Relaxed point defects in Ge3Te2Li2O13 (P-3)

Each is one defect in a periodic cell, named by the atoms that it adds and removes. Nearby atoms may have rearranged, and its site needn't be the most stable one. Unless it was free, the lattice is the bulk crystal's, which may come from another functional.

O in place of one Te atom (Ge12Li8O53Te7, charge +2, atomic moments summing to 1.8 μB), loosely relaxed in r2SCAN:
80
Lattice="9.8531 0 0 4.9266 8.5331 0 0 0 10.9175" pbc="T T T"
Ge 4.939 -0.001 0.01
O 11.634 5.789 0.969
O 6.613 8.372 0.965
O 4.154 1.373 1.083
O 6.519 2.945 1.059
O 4.025 4.203 1.138
O 8.796 4.289 1.141
O 6.611 5.644 1.108
O 9.071 7.152 1.075
O 11.454 8.528 1.106
O 13.983 7.231 1.161
O 11.595 3.248 1.418
O 9.398 1.115 1.506
Li 2.328 1.431 1.965
Te 4.939 2.785 2.046
O 9.068 3.264 1.965
Li 9.948 5.61 1.987
Te 7.447 7.088 2.024
Li 7.464 1.454 2.087
Li 4.924 5.679 2.071
Te 12.293 7.14 2.059
O 11.148 3.941 2.522
O 10.251 1.185 2.606
O 8.191 2.997 3.106
O 5.767 1.48 3.229
O 10.744 7.03 3.235
O 8.131 8.46 3.227
O 5.588 4.196 3.3
O 8.224 5.804 3.269
O 13.131 5.789 3.279
O 5.89 7.015 3.289
O 3.498 2.697 3.356
O 12.966 8.367 3.401
Ge 2.678 4.201 3.769
Ge 7.266 4.417 3.804
Ge 4.845 8.367 3.776
Ge 9.85 8.51 3.759
O 10.055 0.369 5.396
O 11.904 4.19 5.378
O 4.925 0.002 5.477
O 7.565 4.062 5.457
Ge 9.885 0.104 7.128
Ge 12.213 4.256 7.116
Ge 4.927 0.012 7.203
Ge 7.434 4.23 7.179
O 4.106 4.378 7.529
O 4.164 7.079 7.541
O 6.464 5.688 7.568
O 1.706 0.106 7.731
O 6.654 0.1 7.699
O 3.994 1.473 7.686
O 8.943 1.486 7.738
O 1.643 2.748 7.735
O 6.612 2.752 7.732
O 9.122 4.329 7.741
O 11.378 5.714 7.7
O 9.06 7.008 7.683
Te 4.906 5.709 8.724
Li 4.913 2.835 8.828
Li 7.404 7.126 8.83
Li 12.305 7.147 8.838
Te 2.474 1.441 8.918
Te 7.398 1.426 8.927
Te 9.842 5.706 8.91
Li 9.855 2.86 8.999
O 3.382 0.065 9.83
O 5.723 4.339 9.757
O 3.339 5.676 9.767
O 5.683 7.086 9.758
O 10.594 7.169 9.831
O 8.321 0.09 9.93
O 5.766 1.342 9.867
O 3.183 2.908 9.907
O 8.11 2.868 9.947
O 10.736 4.361 9.926
O 8.194 5.601 9.863
O 0.877 1.361 9.971
Ge 7.219 4.296 10.838
Ge 12.384 4.405 10.856
Ge 5.03 8.413 10.863

O in place of one Te atom (Ge12Li8O53Te7, charge -2, atomic moments summing to 1.7 μB), loosely relaxed in r2SCAN:
80
Lattice="9.8531 0 0 4.9266 8.5331 0 0 0 10.9175" pbc="T T T"
Ge 4.942 0.023 0.019
Ge 2.501 4.293 0.059
O 8.907 1.536 0.902
O 8.973 3.942 0.925
O 6.677 5.652 1.005
O 11.602 5.758 1.008
O 9.022 7.196 1.028
O 13.95 7.267 1.026
O 4.215 1.407 1.057
O 6.595 2.895 1.101
O 4.132 4.222 1.06
O 6.477 8.529 1.094
O 11.428 8.51 1.07
O 11.636 3.093 1.196
O 9.443 2.684 1.465
Li 9.899 5.407 2.009
Te 7.404 7.107 2.01
Te 12.333 7.158 2.03
Te 4.956 2.833 2.056
Li 4.959 5.69 2.057
Li 2.127 1.577 2.331
Li 7.627 1.631 2.499
O 10.788 4.12 3.053
O 8.228 5.73 3.103
O 5.674 4.212 3.217
O 13.177 5.821 3.168
O 5.886 7.002 3.193
O 8.158 8.429 3.212
O 13.133 8.455 3.208
O 5.729 1.499 3.264
O 3.481 2.815 3.296
O 10.817 7.079 3.253
O 0.905 1.403 3.697
Ge 2.523 4.282 3.686
Ge 9.858 8.507 3.703
O 8.202 2.809 3.801
Ge 7.388 4.287 3.84
Ge 5.006 8.485 3.84
O 2.57 4.425 5.432
O 9.772 8.441 5.437
O 7.142 4.876 5.495
O 4.713 7.939 5.499
Ge 2.487 4.295 7.142
Ge 7.363 4.345 7.12
Ge 4.903 8.448 7.128
Ge 9.826 8.507 7.152
O 6.621 2.758 7.534
O 1.685 0.097 7.647
O 6.631 0.073 7.604
O 3.987 1.437 7.631
O 8.936 1.404 7.59
O 1.687 2.764 7.63
O 9.087 4.366 7.632
O 4.192 4.353 7.689
O 11.388 5.72 7.671
O 9.04 6.994 7.686
O 6.473 5.751 7.804
O 4.093 6.996 7.803
Te 7.387 1.421 8.796
Li 4.917 2.837 8.81
Li 9.846 2.855 8.8
Te 2.459 1.442 8.866
Te 4.924 5.686 8.931
Te 9.855 5.674 8.891
Li 7.402 7.109 8.92
Li 12.313 7.107 8.918
O 8.092 2.894 9.706
O 3.348 0.077 9.815
O 8.283 0.091 9.802
O 5.766 1.339 9.764
O 0.829 1.375 9.832
O 3.204 2.882 9.806
O 5.786 4.266 9.828
O 10.76 4.319 9.825
O 10.58 7.168 9.799
O 3.303 5.596 9.865
O 8.252 5.562 9.875
O 5.691 7.148 9.859
Ge 0.037 0.006 10.893
Ge 7.323 4.198 10.892

O in place of one Te atom (Ge12Li8O53Te7, charge -4), loosely relaxed in r2SCAN:
80
Lattice="9.8531 0 0 4.9266 8.5331 0 0 0 10.9175" pbc="T T T"
Ge 12.246 4.327 0.004
Ge 9.863 8.498 0.014
Ge 4.942 8.482 0.159
O 11.147 3.056 0.838
O 9.095 4.453 0.881
O 4.192 1.385 0.993
O 4.034 4.19 0.954
O 6.702 5.654 1.03
O 13.87 7.006 0.998
O 6.686 8.443 0.96
O 11.427 8.436 1.05
O 6.583 2.929 1.061
O 11.512 5.633 1.121
O 9.052 7.187 1.058
O 9.399 0.959 1.515
O 9.888 3.474 1.541
Te 4.887 2.836 1.979
Te 7.429 7.108 2.046
Li 7.714 1.625 2.13
Li 1.864 1.672 2.124
Li 4.926 5.689 2.086
Te 12.312 7.08 2.07
Li 9.913 5.276 2.551
O 3.273 2.843 3.048
O 5.811 7.16 3.085
O 5.668 1.55 3.195
O 5.585 4.196 3.169
O 8.108 5.737 3.243
O 13.128 5.741 3.217
O 10.754 7.072 3.252
O 8.178 8.386 3.296
O 12.961 8.385 3.306
Ge 9.828 0.236 3.509
O 8.184 2.773 3.543
Ge 4.955 0.01 3.697
O 1.054 1.508 3.79
Ge 7.313 4.184 3.789
Ge 2.458 4.247 3.896
O 10.653 4.474 4.07
O 14.518 8.175 5.332
O 5.058 0.178 5.43
O 3.217 4.087 5.503
O 6.953 4.603 5.475
Ge 14.743 8.477 6.99
Ge 4.938 0.056 7.141
Ge 2.559 4.235 7.096
Ge 7.299 4.311 7.13
O 9.044 4.355 7.546
O 11.393 5.671 7.486
O 9.08 7.025 7.525
O 1.675 0.079 7.588
O 8.937 1.405 7.625
O 3.98 1.475 7.641
O 1.682 2.752 7.616
O 6.651 0.076 7.657
O 6.618 2.74 7.661
O 6.436 5.757 7.746
O 4.119 7.006 7.735
O 4.21 4.313 7.815
Te 9.841 5.698 8.748
Li 9.858 2.84 8.804
Te 2.413 1.404 8.858
Te 7.431 1.405 8.878
Li 4.906 2.831 8.944
Te 4.91 5.707 8.945
Li 7.359 7.12 8.854
Li 12.322 7.13 8.854
O 3.393 0.035 9.722
O 10.744 4.357 9.671
O 8.228 5.613 9.716
O 10.582 7.13 9.735
O 0.8 1.285 9.799
O 5.781 1.319 9.801
O 3.124 2.845 9.848
O 8.174 2.857 9.837
O 5.836 4.314 9.839
O 13.08 5.613 9.806
O 8.279 0.068 9.87
O 5.662 7.141 9.884
Ge 7.406 4.264 10.913

O in place of one Te atom (Ge12Li8O53Te7, charge -6), loosely relaxed in r2SCAN:
80
Lattice="9.8531 0 0 4.9266 8.5331 0 0 0 10.9175" pbc="T T T"
Ge 4.932 8.38 0.006
Ge 4.919 0.026 0.1
Ge 7.352 4.243 0.194
Ge 2.53 4.335 0.232
O 6.592 8.403 0.836
O 6.448 2.783 0.932
O 11.541 5.841 0.936
O 9.115 1.22 0.992
O 4.223 4.28 1.038
O 6.564 5.729 0.975
O 13.916 7.088 0.994
O 4.18 1.451 1.076
O 8.978 7.224 1.062
O 11.44 8.483 1.06
O 8.602 4.108 1.489
O 11.709 3.32 1.56
Li 2.193 1.471 1.805
Li 9.863 5.559 1.942
Li 7.449 1.468 2.037
O 10.043 1.494 2.055
Te 4.976 2.912 2.145
Te 7.289 7.119 2.082
Te 12.363 7.106 2.123
Li 4.935 5.691 2.451
O 6.085 4.1 3.133
O 12.921 5.654 3.145
O 5.804 7.259 3.145
O 3.168 0.044 3.152
O 5.727 1.475 3.238
O 10.742 7.135 3.239
O 13.035 8.496 3.206
O 8.199 5.973 3.271
O 3.6 2.922 3.441
Ge 8.25 4.128 3.413
Ge 11.707 3.633 3.508
O 10.113 4.464 3.561
Ge 4.85 0.006 3.679
Ge 9.552 1.113 3.786
O 8.236 2.366 3.83
O 1.266 1.984 4.14
O 9.576 0.113 5.332
O 12.19 4.283 5.281
O 7.714 4.496 5.291
O 9.717 8.506 5.439
Ge 9.838 0.045 7.029
Ge 12.261 4.248 6.973
Ge 7.496 4.277 6.961
Ge 9.826 8.514 7.162
O 4.166 7.01 7.544
O 1.696 0.109 7.588
O 6.638 0.111 7.582
O 3.985 1.462 7.624
O 6.667 2.775 7.575
O 4.133 4.322 7.554
O 6.489 5.669 7.568
O 8.948 1.475 7.672
O 1.659 2.764 7.671
O 9.139 4.314 7.728
O 11.4 5.677 7.685
O 9.071 6.968 7.656
Te 4.93 5.637 8.778
Li 12.328 7.101 8.836
Te 2.45 1.447 8.875
Te 7.396 1.454 8.856
Li 4.901 2.846 8.884
Te 9.881 5.653 8.943
Li 7.411 7.076 8.866
Li 9.856 2.848 8.986
O 3.395 0.068 9.746
O 5.741 1.316 9.738
O 5.839 4.308 9.735
O 5.654 7.127 9.685
O 8.267 0.041 9.754
O 0.841 1.323 9.818
O 3.326 5.574 9.762
O 10.583 7.19 9.769
O 3.171 2.872 9.873
O 8.122 2.868 9.864
O 10.752 4.31 9.944
O 8.259 5.568 9.885

O in place of one Te atom (Ge12Li8O53Te7, charge +3, atomic moments summing to 2.6 μB), loosely relaxed in r2SCAN:
80
Lattice="9.8531 0 0 4.9266 8.5331 0 0 0 10.9175" pbc="T T T"
Ge 9.864 8.532 0.003
O 11.647 5.779 0.97
O 6.604 8.367 0.953
O 4.148 1.37 1.086
O 6.515 2.962 1.061
O 3.967 4.188 1.147
O 6.605 5.635 1.094
O 9.069 7.142 1.069
O 11.454 8.522 1.109
O 8.816 4.266 1.164
O 13.988 7.261 1.153
O 9.374 1.009 1.558
O 11.603 3.272 1.555
O 9.054 3.244 1.929
Li 2.359 1.395 1.989
Li 9.959 5.644 1.996
Te 7.443 7.082 2.011
Li 7.427 1.431 2.09
Te 4.925 2.775 2.055
Li 4.922 5.679 2.063
Te 12.292 7.14 2.069
O 10.244 1.138 2.604
O 11.159 3.99 2.615
O 8.219 3.012 3.067
O 5.776 1.48 3.232
O 8.221 5.78 3.248
O 10.741 7.027 3.238
O 8.129 8.449 3.22
O 5.578 4.199 3.286
O 13.156 5.806 3.281
O 5.895 7.001 3.286
O 3.507 2.71 3.389
O 12.974 8.36 3.42
Ge 2.721 4.229 3.829
Ge 7.242 4.42 3.81
Ge 4.846 8.324 3.825
Ge 9.848 8.51 3.763
O 10.066 0.387 5.407
O 7.57 4.026 5.44
O 11.898 4.219 5.405
O 4.916 0.008 5.476
Ge 9.884 0.119 7.127
Ge 12.206 4.257 7.126
Ge 4.929 0.02 7.198
Ge 7.448 4.219 7.16
O 4.102 4.373 7.516
O 6.48 5.68 7.535
O 4.166 7.087 7.515
O 1.703 0.116 7.733
O 6.654 0.106 7.699
O 3.993 1.478 7.687
O 8.944 1.5 7.741
O 1.633 2.752 7.743
O 6.616 2.757 7.732
O 9.129 4.329 7.735
O 11.375 5.716 7.71
O 9.06 7.015 7.684
Te 4.914 5.712 8.664
Li 4.913 2.83 8.812
Li 7.415 7.133 8.802
Li 12.298 7.157 8.817
Te 2.478 1.448 8.919
Te 7.396 1.431 8.93
Te 9.836 5.713 8.91
Li 9.851 2.865 9.002
O 5.681 4.342 9.737
O 3.358 5.712 9.743
O 5.706 7.064 9.725
O 3.38 0.07 9.834
O 10.595 7.167 9.839
O 8.33 0.09 9.918
O 5.766 1.347 9.875
O 3.18 2.919 9.91
O 10.736 4.366 9.936
O 8.189 5.598 9.866
O 0.88 1.365 9.98
O 8.1 2.882 9.959
Ge 7.167 4.31 10.791
Ge 12.402 4.448 10.795
Ge 5.054 8.385 10.799

O in place of one Te atom (Ge12Li8O53Te7, charge +1, atomic moments summing to 0.9 μB), loosely relaxed in r2SCAN:
80
Lattice="9.8531 0 0 4.9266 8.5331 0 0 0 10.9175" pbc="T T T"
Ge 4.943 0 0.019
Ge 12.356 4.354 0.035
O 11.622 5.804 0.977
O 6.616 8.383 0.97
O 4.166 1.376 1.084
O 6.536 2.938 1.062
O 4.078 4.222 1.136
O 8.798 4.274 1.136
O 6.63 5.652 1.108
O 9.077 7.152 1.081
O 13.981 7.185 1.146
O 11.456 8.523 1.109
O 11.513 3.264 1.387
O 9.35 1.103 1.454
Li 2.28 1.501 1.933
O 9.077 3.227 1.907
Te 4.94 2.797 2.049
Li 9.964 5.583 2.015
Te 7.45 7.103 2.029
Li 7.477 1.455 2.076
Li 4.942 5.682 2.069
Te 12.311 7.138 2.066
O 10.23 1.204 2.573
O 11.115 3.986 2.591
O 8.231 2.989 3.102
O 5.782 1.491 3.234
O 10.751 7.039 3.247
O 8.145 8.467 3.233
O 3.507 2.728 3.347
O 5.62 4.198 3.292
O 8.233 5.804 3.268
O 13.17 5.827 3.285
O 5.908 7.027 3.285
O 12.975 8.385 3.393
Ge 2.647 4.239 3.715
Ge 4.864 8.395 3.736
Ge 7.294 4.395 3.789
Ge 9.865 8.522 3.754
O 10.038 0.323 5.389
O 11.975 4.214 5.373
O 4.925 0.012 5.477
O 7.547 4.1 5.462
Ge 9.88 0.079 7.12
Ge 12.231 4.258 7.105
Ge 4.922 0.007 7.204
Ge 7.418 4.238 7.185
O 4.114 4.369 7.552
O 6.452 5.688 7.594
O 4.153 7.067 7.561
O 1.705 0.103 7.72
O 6.65 0.092 7.697
O 3.99 1.464 7.69
O 8.939 1.471 7.719
O 1.649 2.749 7.724
O 6.611 2.742 7.719
O 9.112 4.329 7.73
O 11.373 5.709 7.688
O 9.058 7.002 7.682
Li 4.906 2.83 8.841
Te 4.887 5.702 8.76
Li 7.394 7.122 8.844
Te 2.465 1.44 8.929
Te 7.4 1.418 8.926
Te 9.847 5.695 8.916
Li 12.301 7.13 8.863
Li 9.856 2.857 8.994
O 3.381 0.06 9.83
O 5.733 4.328 9.762
O 3.315 5.632 9.791
O 5.667 7.093 9.775
O 10.588 7.17 9.828
O 8.311 0.081 9.922
O 5.766 1.34 9.86
O 3.173 2.895 9.917
O 8.11 2.871 9.928
O 10.73 4.356 9.918
O 8.195 5.599 9.861
O 0.862 1.347 9.953
Ge 7.223 4.294 10.846
Ge 5.007 8.422 10.906

O in place of one Te atom (Ge12Li8O53Te7, charge -1, atomic moments summing to 2.6 μB), loosely relaxed in r2SCAN:
80
Lattice="9.8531 0 0 4.9266 8.5331 0 0 0 10.9175" pbc="T T T"
Ge 4.941 0.034 0.008
Ge 2.507 4.304 0.04
O 8.92 1.532 0.884
O 8.932 3.931 1.007
O 6.681 5.649 1.023
O 11.596 5.755 1.007
O 9.03 7.208 1.043
O 13.952 7.274 1.044
O 1.536 0.003 1.112
O 4.201 1.404 1.072
O 6.577 2.896 1.094
O 4.133 4.233 1.072
O 11.434 8.528 1.076
O 1.798 3.109 1.205
O 9.523 2.685 1.384
Li 9.917 5.416 2.014
Te 7.412 7.112 2.007
Te 12.323 7.153 2.022
Te 4.944 2.833 2.06
Li 4.964 5.695 2.062
Li 2.134 1.593 2.289
Li 7.54 1.561 2.31
O 10.785 4.11 3.071
O 8.253 5.728 3.108
O 5.722 4.18 3.24
O 13.173 5.833 3.173
O 5.892 7.033 3.207
O 10.802 7.083 3.242
O 8.127 8.446 3.23
O 13.092 8.471 3.212
O 5.725 1.501 3.27
O 3.47 2.822 3.302
O 10.597 1.469 3.658
O 8.179 2.699 3.736
Ge 2.523 4.3 3.703
Ge 9.845 8.509 3.717
Ge 7.434 4.284 3.81
Ge 4.929 8.44 3.825
O 2.606 4.429 5.442
O 9.758 8.43 5.444
O 7.264 4.796 5.482
O 4.764 7.971 5.504
Ge 7.381 4.336 7.142
Ge 2.486 4.298 7.151
Ge 4.91 8.457 7.153
Ge 9.827 8.503 7.162
O 6.625 2.755 7.546
O 6.632 0.075 7.61
O 3.992 1.438 7.64
O 8.939 1.413 7.593
O 1.688 2.765 7.637
O 1.694 0.099 7.653
O 4.189 4.35 7.7
O 9.1 4.36 7.657
O 11.388 5.719 7.684
O 9.04 6.992 7.696
O 6.472 5.745 7.779
O 4.097 6.997 7.791
Te 7.386 1.419 8.8
Li 4.92 2.84 8.806
Li 9.854 2.855 8.81
Te 2.466 1.445 8.868
Te 4.926 5.688 8.914
Te 9.859 5.682 8.9
Li 7.406 7.112 8.909
Li 12.309 7.111 8.899
O 8.097 2.894 9.72
O 3.346 0.081 9.829
O 8.284 0.087 9.8
O 5.768 1.346 9.775
O 0.837 1.373 9.838
O 3.204 2.887 9.819
O 5.786 4.274 9.828
O 10.752 4.321 9.85
O 10.582 7.174 9.812
O 3.311 5.61 9.869
O 8.25 5.566 9.887
O 5.696 7.143 9.861
Ge 0.03 0.002 10.879
Ge 7.32 4.2 10.878

O in place of one Te atom (Ge12Li8O53Te7, charge -3, atomic moments summing to 0.9 μB), loosely relaxed in r2SCAN:
80
Lattice="9.8531 0 0 4.9266 8.5331 0 0 0 10.9175" pbc="T T T"
Ge 4.934 0.021 0.013
Ge 7.363 4.194 0.006
Ge 2.48 4.276 0.029
O 8.968 1.518 0.945
O 4.208 1.409 1.038
O 8.991 3.975 0.952
O 4.116 4.225 1.01
O 6.673 5.657 0.995
O 11.555 5.689 1.049
O 9.001 7.214 1.022
O 13.928 7.263 1.014
O 11.425 8.491 1.045
O 6.574 2.894 1.105
O 1.819 2.985 1.056
O 6.476 8.528 1.089
O 9.561 2.705 1.436
Te 4.913 2.853 2.047
Te 7.39 7.105 2.011
Te 12.311 7.128 2.022
Li 4.931 5.689 2.062
Li 9.923 5.275 2.24
Li 2.085 1.605 2.298
Li 7.599 1.628 2.427
O 8.183 5.73 3.116
O 3.384 2.852 3.216
O 5.645 4.223 3.204
O 13.146 5.807 3.158
O 5.853 7.018 3.178
O 10.789 7.1 3.225
O 8.132 8.422 3.231
O 13.099 8.449 3.196
O 5.679 1.52 3.255
O 0.891 1.407 3.691
O 10.61 4.352 3.68
Ge 9.839 8.517 3.685
O 8.104 2.748 3.812
Ge 7.369 4.257 3.84
Ge 12.281 4.303 3.792
Ge 4.968 8.503 3.819
O 9.83 8.442 5.422
O 3.033 4.332 5.47
O 7.106 4.879 5.489
O 4.678 7.954 5.485
Ge 2.555 4.293 7.118
Ge 7.348 4.359 7.112
Ge 4.906 8.445 7.116
Ge 9.845 8.507 7.136
O 6.627 2.763 7.543
O 1.697 0.096 7.611
O 6.645 0.072 7.598
O 4.002 1.433 7.598
O 8.94 1.405 7.577
O 1.708 2.771 7.586
O 9.075 4.363 7.612
O 11.397 5.698 7.611
O 9.053 6.993 7.659
O 4.234 4.361 7.758
O 6.481 5.768 7.815
O 4.109 6.994 7.806
Te 2.472 1.45 8.836
Te 7.396 1.424 8.797
Li 4.942 2.843 8.809
Li 9.858 2.85 8.758
Te 9.861 5.667 8.863
Li 7.409 7.111 8.922
Li 12.318 7.112 8.895
Te 4.937 5.694 8.967
O 3.24 2.887 9.738
O 8.115 2.884 9.719
O 3.358 0.077 9.784
O 8.284 0.093 9.793
O 5.77 1.334 9.751
O 0.835 1.367 9.779
O 5.826 4.276 9.84
O 10.767 4.305 9.775
O 10.587 7.154 9.781
O 3.288 5.613 9.869
O 8.266 5.565 9.856
O 5.692 7.172 9.869
Ge 0.025 0.045 10.91

O in place of one Te atom (Ge12Li8O53Te7, charge -5, atomic moments summing to 0.9 μB), loosely relaxed in r2SCAN:
80
Lattice="9.8531 0 0 4.9266 8.5331 0 0 0 10.9175" pbc="T T T"
Ge 4.931 0.031 0.094
Ge 2.504 4.323 0.224
Ge 7.344 4.259 0.191
O 6.602 8.42 0.802
O 6.449 2.804 0.943
O 11.557 5.835 0.95
O 9.144 1.209 1.041
O 6.551 5.744 0.984
O 13.93 7.168 0.986
O 4.195 1.46 1.075
O 4.179 4.281 1.055
O 8.984 7.225 1.054
O 11.457 8.492 1.069
O 8.598 4.124 1.495
O 11.651 3.292 1.565
Li 2.305 1.469 1.795
Li 9.875 5.558 1.938
O 10.063 1.422 2
Li 7.397 1.486 2.08
Te 7.301 7.144 2.06
Te 12.368 7.116 2.128
Te 4.978 2.927 2.152
Li 4.95 5.716 2.448
O 3.177 0.06 3.132
O 5.799 7.337 3.116
O 6.055 4.13 3.15
O 12.965 5.701 3.162
O 10.756 7.155 3.244
O 13.057 8.53 3.197
O 5.716 1.494 3.256
O 8.173 5.999 3.287
O 3.558 2.9 3.419
Ge 8.245 4.166 3.413
Ge 11.677 3.601 3.544
O 10.106 4.473 3.564
Ge 4.851 0.016 3.686
O 8.229 2.384 3.738
Ge 9.498 1.12 3.86
O 1.224 1.949 4.121
O 12.174 4.244 5.276
O 7.735 4.443 5.285
O 9.531 0.11 5.362
O 9.711 8.506 5.442
Ge 12.249 4.237 6.971
Ge 7.504 4.27 6.957
Ge 9.832 0.031 7.053
Ge 9.833 8.513 7.163
O 4.122 4.302 7.546
O 6.482 5.653 7.547
O 4.16 6.995 7.548
O 1.695 0.104 7.591
O 6.643 0.107 7.594
O 3.993 1.461 7.624
O 6.675 2.776 7.591
O 8.951 1.47 7.682
O 1.653 2.752 7.675
O 9.141 4.309 7.733
O 11.401 5.667 7.69
O 9.079 6.966 7.658
Te 4.928 5.612 8.758
Li 7.423 7.068 8.832
Li 12.33 7.091 8.841
Te 2.462 1.441 8.868
Te 7.401 1.453 8.862
Li 4.902 2.833 8.896
Te 9.875 5.653 8.946
Li 9.856 2.852 8.974
O 3.397 0.061 9.743
O 5.836 4.297 9.741
O 5.685 7.097 9.657
O 8.282 0.038 9.763
O 0.833 1.316 9.812
O 5.751 1.314 9.752
O 3.337 5.576 9.768
O 10.592 7.182 9.781
O 8.141 2.842 9.898
O 3.161 2.865 9.881
O 8.248 5.567 9.884
O 10.746 4.306 9.952
Ge 4.977 8.355 10.824

O in place of one Ge atom (Ge11Li8O53Te8, charge +2, atomic moments summing to 1.7 μB), loosely relaxed in r2SCAN:
80
Lattice="9.8531 0 0 4.9266 8.5331 0 0 0 10.9175" pbc="T T T"
O 4.198 1.376 1.039
O 11.448 2.949 1.03
O 9.158 7.154 0.986
O 11.441 8.484 1.011
O 9.117 1.352 1.137
O 6.558 2.942 1.061
O 4.02 4.227 1.056
O 8.945 4.239 1.066
O 6.631 5.691 1.051
O 11.538 5.653 1.053
O 13.955 7.229 1.147
O 6.418 8.428 1.219
Te 7.559 7.101 1.862
Li 2.449 1.427 2.047
Te 4.909 2.844 1.994
Te 9.828 2.881 2.024
Li 4.889 5.675 2.033
Te 12.264 7.098 1.997
Li 7.362 1.448 2.062
Li 9.886 5.658 2.102
O 8.118 8.428 3.15
O 5.701 1.535 3.22
O 10.617 1.523 3.156
O 3.366 2.801 3.19
O 8.299 2.853 3.239
O 5.64 4.206 3.205
O 8.094 5.845 3.23
O 13.063 5.797 3.211
O 12.993 8.482 3.17
O 10.603 4.167 3.272
O 10.769 7.126 3.26
Ge 4.889 0.032 3.736
Ge 2.481 4.256 3.735
Ge 7.346 4.269 3.724
O 5.598 7.007 3.846
O 4.854 7.391 4.77
O 4.767 0.045 5.443
O 2.57 4.213 5.448
O 7.312 4.433 5.433
O 5.419 8.478 5.445
Ge 7.394 4.308 7.149
Ge 4.912 0.007 7.159
Ge 2.467 4.249 7.165
Ge 4.968 8.515 7.263
O 6.646 0.098 7.608
O 8.949 1.438 7.593
O 6.63 2.765 7.631
O 9.107 4.35 7.65
O 11.396 5.703 7.638
O 4.145 6.995 7.625
O 1.744 0.078 7.721
O 4.012 1.452 7.706
O 1.679 2.727 7.689
O 4.178 4.345 7.691
O 6.462 5.739 7.691
O 9.053 7.014 7.659
Te 7.399 1.431 8.819
Li 4.939 2.855 8.824
Li 9.874 2.856 8.841
Te 9.857 5.699 8.849
Li 12.312 7.112 8.79
Te 2.491 1.437 8.908
Te 4.928 5.681 8.882
Li 7.4 7.107 8.868
O 8.29 0.06 9.786
O 5.786 1.37 9.793
O 8.16 2.845 9.822
O 3.221 2.895 9.849
O 5.818 4.314 9.84
O 10.748 4.332 9.809
O 3.302 5.64 9.846
O 8.228 5.594 9.83
O 5.649 7.155 9.843
O 10.619 7.162 9.774
O 3.345 0.052 9.88
O 0.85 1.325 9.879
Ge 4.987 0.037 10.833
Ge 7.395 4.234 10.866
Ge 12.308 4.28 10.886
Ge 14.741 8.521 10.908

O in place of one Ge atom (Ge11Li8O53Te8, charge +4, atomic moments summing to 1.7 μB), loosely relaxed in r2SCAN:
80
Lattice="9.8531 0 0 4.9266 8.5331 0 0 0 10.9175" pbc="T T T"
O 6.806 0.034 0.575
O 0.313 0.416 0.622
O 6.453 5.96 0.68
O 4.054 6.941 0.91
O 8.833 7.294 0.921
O 11.508 5.59 1.029
O 1.649 0.369 1.109
O 4.261 1.304 1.148
O 6.629 2.94 1.132
O 8.994 4.14 1.069
O 4.028 4.151 1.058
O 9.289 1.383 1.199
O 11.492 2.918 1.19
Li 9.749 5.792 1.753
Te 12.348 7.008 1.93
Te 4.95 2.844 2.025
Li 7.421 1.455 2.145
Li 4.884 5.66 2.085
Te 7.346 7.279 2.056
Te 9.922 2.967 2.236
Li 2.481 1.551 2.407
O 10.683 7.28 2.795
O 8.043 5.755 2.931
O 5.759 7.187 3.128
O 13.061 8.442 3.054
O 5.67 4.256 3.161
O 13.093 5.829 3.22
O 5.772 1.571 3.256
O 3.456 2.849 3.319
O 8.325 2.878 3.336
O 8.143 8.478 3.337
O 10.584 1.538 3.44
O 10.659 4.266 3.409
Ge 4.97 0.058 3.733
Ge 2.557 4.308 3.828
Ge 7.336 4.314 3.763
Ge 9.733 0.009 3.857
O 7.336 4.641 5.445
O 10.149 8.19 5.382
O 2.78 4.617 5.492
O 14.388 8.165 5.527
Ge 7.397 4.304 7.142
Ge 9.866 8.412 7.077
Ge 12.359 4.358 7.16
Ge 4.916 8.428 7.204
O 1.727 0.077 7.471
O 4.028 1.386 7.463
O 1.723 2.788 7.453
O 6.639 2.733 7.588
O 9.116 4.3 7.64
O 11.433 5.764 7.737
O 9.032 6.946 7.658
O 11.552 8.532 7.697
O 4.188 4.4 7.771
O 6.46 5.7 7.792
O 8.891 1.266 7.85
O 4.304 7.153 8.289
Te 2.477 1.457 8.637
Li 4.883 2.822 8.636
Li 9.81 2.831 8.78
Li 7.438 7.072 8.827
Te 7.238 1.391 8.863
Te 9.855 5.639 8.858
Li 12.3 7.041 9.045
Te 5.01 5.551 9.065
O 0.799 1.285 9.515
O 3.221 0.086 9.704
O 5.563 1.419 9.726
O 8.173 2.7 9.839
O 3.17 2.816 9.778
O 10.764 4.256 9.79
O 8.251 5.459 9.844
O 5.864 4.093 9.872
O 10.473 7.122 9.863
O 3.354 5.561 10.007
O 7.725 0.014 10.318
O 6.038 6.714 10.394
Ge 4.738 0.071 10.722
Ge 7.491 4.067 10.829
Ge 2.428 4.155 10.91
